Relaxed structures: Fm-3m Mg2Si(111) on R-3m SnSb2Te4(0001)

1 cell of Mg2Si(111) on 1 of SnSb2Te4(0001), with [1-10] along [1-210]; the film is strained by −3.1% and −3.1% in the plane and +1.6% along its normal. The learned potential PET-MAD placed the film on the substrate, for up to three pairs of terminations. DFT then relaxed up to 6 Å on each side of the interface, with the rest of the substrate held and the rest of the film rigid, and the same atoms of each slab alone.

The strained slab of Fm-3m Mg2Si(111) alone (14 Mg and 7 Si atoms), relaxed in r2SCAN+rVV10:
21
Lattice="4.3329 0 0 -2.1665 3.7524 0 0 0 38.4" pbc="T T F"
Mg 4.237 0.013 7.284
Si -0.096 2.515 8.037
Mg 2.071 1.264 9.031
Mg -0.094 2.515 10.836
Si 2.073 1.264 11.784
Mg 4.24 0.013 12.72
Mg 2.073 1.264 14.546
Si 4.24 0.013 15.488
Mg -0.093 2.515 16.43
Mg 4.24 0.013 18.256
Si -0.093 2.515 19.198
Mg 2.073 1.264 20.14
Mg -0.093 2.514 21.966
Si 2.073 1.264 22.908
Mg 4.24 0.013 23.849
Mg 2.073 1.264 25.676
Si 4.24 0.014 26.596
Mg -0.092 2.515 27.555
Mg 4.241 0.013 29.337
Si -0.093 2.515 30.343
Mg 2.075 1.265 31.125
